Relaxed structures: P42/mnm MoO2(101) on Fd-3m ZrW2(110)

3 cells of MoO2(101) on 2 of ZrW2(110), with [10-1] along [1-10]; the film is strained by +3.2% and −4.1% in the plane and +0.1% along its normal. The learned potential PET-MAD placed the film on the substrate, for up to three pairs of terminations. DFT then relaxed up to 6 Å on each side of the interface, with the rest of the substrate held and the rest of the film rigid, and the same atoms of each slab alone.

The interface (30 Mo, 60 O, 40 W and 20 Zr atoms), relaxed in r2SCAN+rVV10:
150
Lattice="5.3788 0 0 0 15.2136 0 0 0 38.4" pbc="T T F"
Zr 0.004 1.954 7.505
W 1.351 4.753 7.458
W 4.04 4.754 7.459
Zr 2.691 7.557 7.505
Zr 0.004 9.561 7.505
W 1.351 12.36 7.458
W 4.04 12.36 7.459
Zr 2.691 15.164 7.505
W 2.697 2.848 8.605
W 0.004 6.658 8.601
W 2.697 10.455 8.605
W 0.004 14.265 8.601
W 1.346 0.949 9.982
W 4.037 0.951 9.981
Zr 0.002 3.826 10.003
Zr 2.69 5.677 10.002
W 1.346 8.556 9.982
W 4.037 8.557 9.981
Zr 0.002 11.433 10.003
Zr 2.69 13.284 10.002
W 2.691 2.849 11.367
W 0.002 6.658 11.367
W 2.691 10.456 11.367
W 0.002 14.265 11.367
Zr 2.689 0 12.697
Zr 0 1.902 12.697
W 1.345 4.754 12.697
W 4.034 4.754 12.697
Zr 2.689 7.607 12.697
Zr 0 9.509 12.697
W 1.345 12.361 12.697
W 4.034 12.361 12.697
W 2.689 2.853 14.042
W 0 6.656 14.042
W 2.689 10.459 14.042
W 0 14.263 14.042
W 1.35 0.97 15.393
W 4.042 0.974 15.393
Zr 0.002 3.806 15.407
Zr 2.689 5.699 15.4
W 1.36 8.542 15.4
W 4.043 8.536 15.394
Zr 5.365 11.413 15.408
Zr 2.68 13.312 15.394
W 0.019 6.65 16.745
W 2.699 10.449 16.738
W 2.696 2.848 16.753
W 0.004 14.302 16.75
Zr 0.019 9.5 18.001
W 1.29 12.34 18.041
Zr 2.68 15.187 18.002
W 1.35 4.715 18.064
W 4.047 4.772 18.058
Zr 2.672 7.519 18.113
W 3.911 12.407 18.106
Zr 5.326 1.994 18.167
W 0.166 14.698 19.447
W 2.675 2.819 19.547
O 4.167 8.519 19.522
W 2.831 10.057 19.477
O 1.496 1.008 19.573
W 0.004 6.636 19.551
O 0.962 10.658 19.712
O 5.181 12.806 19.727
O 1.937 7.098 20.213
O 4.548 2.33 20.285
Mo 3.152 5.663 20.496
Mo 3.524 0.598 20.614
Mo 0.491 3.671 20.621
Mo 1.992 12.641 20.576
Mo 0.792 8.761 20.766
Mo 4.145 11.603 20.808
O 5.146 5.391 21.305
O 2.488 3.996 21.36
O 5.231 15.191 21.444
O 2.515 9.373 21.492
O 2.583 14.314 21.494
O 5.062 9.994 21.717
O 1.043 12.342 22.43
O 0.773 2.486 22.502
O 3.47 1.755 22.64
O 3.495 6.88 22.556
O 0.814 7.557 22.564
O 3.683 12.038 22.721
Mo 5.196 0.906 23.291
Mo 2.489 3.289 23.331
Mo 5.168 6.016 23.33
Mo 2.535 8.4 23.304
Mo 5.224 10.994 23.422
Mo 2.506 13.519 23.374
O 4.068 4.424 23.808
O 1.382 4.891 23.808
O 4.072 9.523 23.933
O 1.419 9.9 23.913
O 4.083 14.6 23.884
O 1.377 15.002 23.857
O 4.772 1.904 24.964
O 2.062 2.35 24.992
O 4.76 6.961 24.985
O 2.088 7.398 24.965
O 4.802 12.066 25.008
O 2.086 12.479 24.984
Mo 0.979 0.848 25.533
Mo 3.668 3.384 25.532
Mo 0.979 5.92 25.533
Mo 3.668 8.455 25.532
Mo 0.979 10.991 25.533
Mo 3.668 13.526 25.532
O 5.336 4.339 26.257
O 2.648 4.961 26.262
O 5.336 9.41 26.257
O 2.648 10.032 26.262
O 5.336 14.481 26.257
O 2.648 15.104 26.262
O 0.97 1.801 27.323
O 3.659 2.428 27.322
O 0.97 6.872 27.323
O 3.659 7.499 27.322
O 0.97 11.943 27.323
O 3.659 12.57 27.322
Mo 2.659 0.907 28.056
Mo 5.347 3.318 28.055
Mo 2.659 5.978 28.056
Mo 5.347 8.389 28.055
Mo 2.659 11.049 28.056
Mo 5.347 13.46 28.055
O 1.568 4.421 28.588
O 4.258 4.877 28.583
O 1.568 9.492 28.588
O 4.258 9.948 28.583
O 1.568 14.563 28.588
O 4.258 15.019 28.583
O 2.292 1.907 29.811
O 4.979 2.318 29.803
O 2.292 6.978 29.811
O 4.979 7.389 29.803
O 2.292 12.05 29.811
O 4.979 12.46 29.803
Mo 3.845 0.695 30.21
Mo 1.157 3.527 30.212
Mo 3.845 5.766 30.21
Mo 1.157 8.598 30.212
Mo 3.845 10.837 30.21
Mo 1.157 13.67 30.212
O 2.722 4.481 30.933
O 0.034 4.817 30.932
O 2.722 9.552 30.933
O 0.034 9.889 30.932
O 2.722 14.623 30.933
O 0.034 14.96 30.932

The strained slab of P42/mnm MoO2(101) alone (30 Mo and 60 O atoms), relaxed in r2SCAN+rVV10:
90
Lattice="5.3788 0 0 0 15.2136 0 0 0 24" pbc="T T F"
O 1.949 2.147 6.743
O 4.637 2.361 6.745
O 1.948 7.218 6.743
O 4.637 7.432 6.745
O 1.949 12.289 6.744
O 4.637 12.503 6.745
Mo 3.321 1.057 7.261
Mo 0.632 3.45 7.261
Mo 3.321 6.128 7.261
Mo 0.632 8.521 7.261
Mo 3.321 11.199 7.261
Mo 0.632 13.593 7.262
O 2.484 4.516 7.849
O 5.173 5.062 7.848
O 2.484 9.588 7.849
O 5.174 10.133 7.848
O 2.484 14.659 7.849
O 5.173 15.204 7.847
O 3.437 1.952 8.998
O 0.748 2.555 8.998
O 3.437 7.023 8.998
O 0.748 7.626 8.998
O 3.437 12.094 8.998
O 0.748 12.697 8.998
Mo 5.12 0.989 9.725
Mo 2.431 3.517 9.725
Mo 5.12 6.061 9.725
Mo 2.431 8.588 9.725
Mo 5.12 11.132 9.725
Mo 2.431 13.659 9.725
O 4.026 4.559 10.258
O 1.337 5.019 10.259
O 4.026 9.63 10.259
O 1.337 10.091 10.259
O 4.026 14.701 10.258
O 1.337 15.162 10.259
O 4.668 2.022 11.357
O 1.978 2.484 11.358
O 4.668 7.093 11.357
O 1.978 7.555 11.358
O 4.668 12.164 11.357
O 1.978 12.626 11.358
Mo 0.888 0.986 11.911
Mo 3.577 3.521 11.91
Mo 0.888 6.057 11.911
Mo 3.577 8.592 11.91
Mo 0.888 11.128 11.911
Mo 3.577 13.663 11.91
O 2.557 0.027 12.639
O 5.244 4.476 12.635
O 2.557 5.098 12.639
O 5.244 9.548 12.635
O 2.557 10.17 12.639
O 5.244 14.619 12.635
O 0.878 1.938 13.701
O 3.567 2.565 13.699
O 0.878 7.009 13.701
O 3.567 7.636 13.699
O 0.878 12.08 13.701
O 3.567 12.707 13.699
Mo 2.567 1.044 14.433
Mo 5.256 3.455 14.432
Mo 2.567 6.116 14.433
Mo 5.256 8.527 14.432
Mo 2.567 11.187 14.433
Mo 5.256 13.598 14.432
O 1.477 4.558 14.966
O 4.166 5.014 14.961
O 1.477 9.63 14.966
O 4.166 10.086 14.961
O 1.477 14.701 14.966
O 4.166 15.157 14.961
O 2.2 2.045 16.189
O 4.887 2.455 16.18
O 2.2 7.116 16.189
O 4.887 7.526 16.18
O 2.2 12.187 16.189
O 4.887 12.598 16.18
Mo 3.754 0.832 16.588
Mo 1.065 3.665 16.589
Mo 3.754 5.903 16.588
Mo 1.065 8.736 16.589
Mo 3.754 10.975 16.588
Mo 1.065 13.807 16.589
O 2.63 4.618 17.311
O 5.321 4.955 17.31
O 2.63 9.689 17.311
O 5.321 10.026 17.31
O 2.63 14.76 17.311
O 5.321 15.097 17.31

The interface (30 Mo, 60 O, 40 W and 20 Zr atoms), relaxed in r2SCAN+rVV10:
150
Lattice="5.3788 0 0 0 15.2136 0 0 0 38.4" pbc="T T F"
W 2.69 2.827 6.953
W 2.69 10.434 6.953
W 1.328 0.921 8.029
W 4.058 0.925 8.034
W 1.328 8.528 8.029
W 4.058 8.532 8.034
Zr 0.005 3.715 8.13
Zr 2.692 5.623 8.118
Zr 0.005 11.322 8.13
Zr 2.692 13.23 8.118
W 0.006 6.653 9.248
W 0.006 14.26 9.248
W 2.693 2.855 9.41
W 2.693 10.462 9.41
Zr 0.002 1.87 10.684
W 1.336 4.777 10.689
W 4.048 4.777 10.69
Zr 2.69 7.596 10.659
Zr 0.002 9.477 10.684
W 1.336 12.383 10.689
W 4.048 12.384 10.69
Zr 2.69 15.203 10.659
W 0.001 6.663 12.044
W 0.001 14.27 12.044
W 2.691 2.858 12.056
W 2.691 10.464 12.056
W 1.345 0.951 13.38
W 4.034 0.951 13.38
Zr 0 3.803 13.38
Zr 2.689 5.705 13.38
W 1.345 8.558 13.38
W 4.034 8.558 13.38
Zr 0 11.41 13.38
Zr 2.689 13.312 13.38
W 2.697 2.856 14.736
W 0.007 6.66 14.729
W 2.679 10.438 14.74
W 5.375 14.272 14.7
W 1.332 12.346 16.028
W 4.011 12.353 16.034
Zr 2.687 0.042 16.06
Zr 0.01 1.9 16.063
W 1.376 4.758 16.081
W 4.055 4.757 16.093
Zr 2.697 7.598 16.147
Zr 5.366 9.464 16.13
W 5.346 14.31 17.293
W 2.729 2.789 17.443
W 0.03 6.679 17.45
W 2.628 10.453 17.451
Zr 0.102 3.832 18.51
Zr 5.277 11.477 18.553
Zr 2.651 13.41 18.597
W 1.302 0.835 18.762
Zr 2.784 5.612 18.805
W 4.087 0.948 18.925
W 1.341 8.433 18.942
W 4.011 8.509 18.89
O 1.399 4.607 20.14
W 2.53 10.741 20.105
O 4.246 4.797 20.158
O 1.518 14.378 20.299
O 4.039 14.587 20.387
Mo 0.181 6.294 20.486
W 1.841 2.654 20.633
Mo 4.156 2.894 20.787
O 3.982 9.447 20.774
O 1.359 9.163 20.898
Mo 0.185 0.456 21.169
Mo 0.096 10.766 21.19
Mo 3.028 13.025 21.186
Mo 2.817 7.798 21.286
O 1.703 6.433 21.975
O 4.554 7.142 21.965
O 1.935 11.459 22.008
O 1.748 1.371 22.066
O 4.659 12.313 22.053
O 4.511 1.725 22.255
O 2.96 4.001 23.107
O 0.286 4.269 23.095
O 2.854 8.917 23.135
O 2.933 14.12 23.114
O 0.265 14.562 23.084
O 0.152 9.568 23.209
Mo 1.832 5.356 23.788
Mo 1.851 0.34 23.872
Mo 4.529 2.97 23.868
Mo 4.553 8.049 23.865
Mo 1.851 10.472 23.875
Mo 4.562 13.143 23.883
O 3.385 6.506 24.388
O 0.695 6.907 24.416
O 3.417 11.586 24.394
O 0.735 12.008 24.407
O 3.352 1.491 24.471
O 0.682 1.818 24.463
O 4.125 4.003 25.514
O 1.441 4.381 25.477
O 4.092 9.033 25.523
O 1.41 9.468 25.526
O 4.115 14.137 25.522
O 1.429 14.529 25.502
Mo 2.993 0.386 26.063
Mo 0.304 2.922 26.064
Mo 2.993 5.457 26.063
Mo 0.304 7.993 26.064
Mo 2.993 10.528 26.063
Mo 0.304 13.064 26.064
O 4.661 1.341 26.788
O 1.973 1.963 26.793
O 4.661 6.412 26.788
O 1.973 7.035 26.793
O 4.661 11.483 26.788
O 1.973 12.106 26.793
O 0.295 3.874 27.854
O 2.984 4.501 27.852
O 0.295 8.945 27.854
O 2.984 9.572 27.852
O 0.295 14.016 27.854
O 2.984 14.643 27.852
Mo 4.672 0.32 28.585
Mo 1.984 2.98 28.586
Mo 4.672 5.391 28.585
Mo 1.984 8.052 28.586
Mo 4.672 10.462 28.585
Mo 1.984 13.123 28.586
O 0.893 1.423 29.119
O 3.583 1.879 29.114
O 0.893 6.494 29.119
O 3.583 6.95 29.114
O 0.893 11.565 29.119
O 3.583 12.022 29.114
O 1.617 3.981 30.342
O 4.304 4.391 30.333
O 1.617 9.052 30.342
O 4.304 9.462 30.333
O 1.617 14.123 30.342
O 4.304 14.533 30.333
Mo 0.482 0.529 30.742
Mo 3.17 2.768 30.741
Mo 0.482 5.601 30.742
Mo 3.17 7.839 30.741
Mo 0.482 10.672 30.742
Mo 3.17 12.911 30.741
O 2.047 1.483 31.464
O 4.738 1.82 31.463
O 2.047 6.554 31.464
O 4.738 6.891 31.463
O 2.047 11.625 31.464
O 4.738 11.962 31.463

The interface (30 Mo, 60 O, 40 W and 20 Zr atoms), relaxed in r2SCAN+rVV10:
150
Lattice="5.3788 0 0 0 15.2136 0 0 0 38.4" pbc="T T F"
W 2.695 2.955 7.159
W 0.006 6.556 7.155
W 2.695 10.562 7.159
W 0.006 14.163 7.155
W 1.348 0.947 8.211
W 4.037 0.947 8.213
W 1.348 8.553 8.211
W 4.037 8.553 8.213
Zr 0.004 3.793 8.334
Zr 2.695 5.71 8.335
Zr 0.004 11.4 8.334
Zr 2.695 13.317 8.335
W 2.692 2.862 9.619
W 0.004 6.644 9.62
W 2.692 10.469 9.619
W 0.004 14.251 9.62
Zr 0 1.9 10.936
Zr 2.689 7.605 10.935
Zr 0 9.506 10.936
Zr 2.689 15.212 10.935
W 1.347 4.753 10.976
W 4.036 4.753 10.976
W 1.347 12.36 10.976
W 4.036 12.36 10.976
W 2.689 2.853 12.314
W 0 6.656 12.314
W 2.689 10.459 12.314
W 0 14.263 12.314
W 1.345 0.951 13.659
W 4.034 0.951 13.659
Zr 0 3.803 13.659
Zr 2.689 5.705 13.659
W 1.345 8.558 13.659
W 4.034 8.558 13.659
Zr 0 11.41 13.659
Zr 2.689 13.312 13.659
W 2.727 2.854 15.029
W 0.037 6.655 15.029
W 2.668 10.459 14.988
W 5.357 14.264 14.988
Zr 2.673 0.005 16.337
Zr 0.031 1.91 16.347
Zr 2.721 7.601 16.347
Zr 5.363 9.506 16.337
W 1.23 12.357 16.329
W 3.92 12.368 16.329
W 1.45 4.749 16.417
W 4.139 4.762 16.418
W 2.571 10.459 17.645
W 5.26 14.266 17.646
W 2.854 2.839 17.758
W 0.165 6.673 17.758
W 1.449 0.908 18.89
W 4.139 8.605 18.89
Zr 4.96 11.454 18.981
Zr 2.271 13.272 18.982
W 4.217 0.898 19.111
Zr 0.243 3.718 19.089
Zr 2.933 5.796 19.088
W 1.527 8.615 19.111
O 1.671 4.609 20.401
O 4.36 4.907 20.401
O 4.639 9.871 20.483
O 1.951 14.856 20.483
Mo 3.228 3.198 20.666
Mo 0.538 6.319 20.664
O 4.54 0.187 20.964
O 1.851 9.329 20.963
Mo 1.003 11.018 21.212
Mo 3.693 13.712 21.21
Mo 0.708 1.263 21.261
Mo 3.397 8.252 21.261
O 2.514 12.154 21.412
O 5.204 12.576 21.415
O 4.995 2.735 21.821
O 2.304 6.781 21.822
O 2.438 1.887 21.942
O 5.127 7.628 21.942
O 0.723 0.005 23.015
O 3.369 4.455 23.026
O 0.68 5.06 23.029
O 3.412 9.509 23.015
O 0.647 10.183 23.064
O 3.337 14.546 23.064
Mo 5.048 3.61 23.675
Mo 2.358 5.906 23.675
Mo 2.383 11.032 23.718
Mo 5.073 13.697 23.718
Mo 2.394 0.934 23.756
Mo 5.083 8.581 23.756
O 1.248 2.474 24.239
O 3.936 7.042 24.238
O 3.991 12.114 24.207
O 1.302 12.617 24.208
O 3.969 2 24.261
O 1.28 7.517 24.261
O 4.638 4.54 25.382
O 1.949 4.975 25.381
O 4.615 9.594 25.39
O 1.926 10.078 25.351
O 4.616 14.65 25.351
O 1.926 15.134 25.39
Mo 3.536 0.954 25.909
Mo 0.847 3.49 25.91
Mo 3.536 6.026 25.909
Mo 0.847 8.562 25.91
Mo 3.536 11.097 25.909
Mo 0.847 13.633 25.91
O 5.204 1.91 26.634
O 2.516 2.532 26.639
O 5.204 6.981 26.634
O 2.516 7.603 26.639
O 5.204 12.052 26.634
O 2.516 12.674 26.639
O 0.838 4.443 27.7
O 3.526 5.07 27.698
O 0.838 9.514 27.7
O 3.526 10.141 27.698
O 0.838 14.585 27.7
O 3.526 15.212 27.698
Mo 5.215 0.889 28.431
Mo 2.526 3.549 28.432
Mo 5.215 5.96 28.431
Mo 2.526 8.62 28.432
Mo 5.215 11.031 28.431
Mo 2.526 13.692 28.432
O 1.436 1.992 28.965
O 4.125 2.448 28.96
O 1.436 7.063 28.965
O 4.125 7.519 28.96
O 1.436 12.134 28.965
O 4.125 12.59 28.96
O 2.159 4.549 30.188
O 4.846 4.96 30.179
O 2.159 9.62 30.188
O 4.846 10.031 30.179
O 2.159 14.692 30.188
O 4.846 15.102 30.179
Mo 1.024 1.098 30.588
Mo 3.713 3.337 30.587
Mo 1.024 6.169 30.588
Mo 3.713 8.408 30.587
Mo 1.024 11.241 30.588
Mo 3.713 13.479 30.587
O 2.589 2.051 31.31
O 5.28 2.388 31.309
O 2.589 7.123 31.31
O 5.28 7.46 31.309
O 2.589 12.194 31.31
O 5.28 12.531 31.309
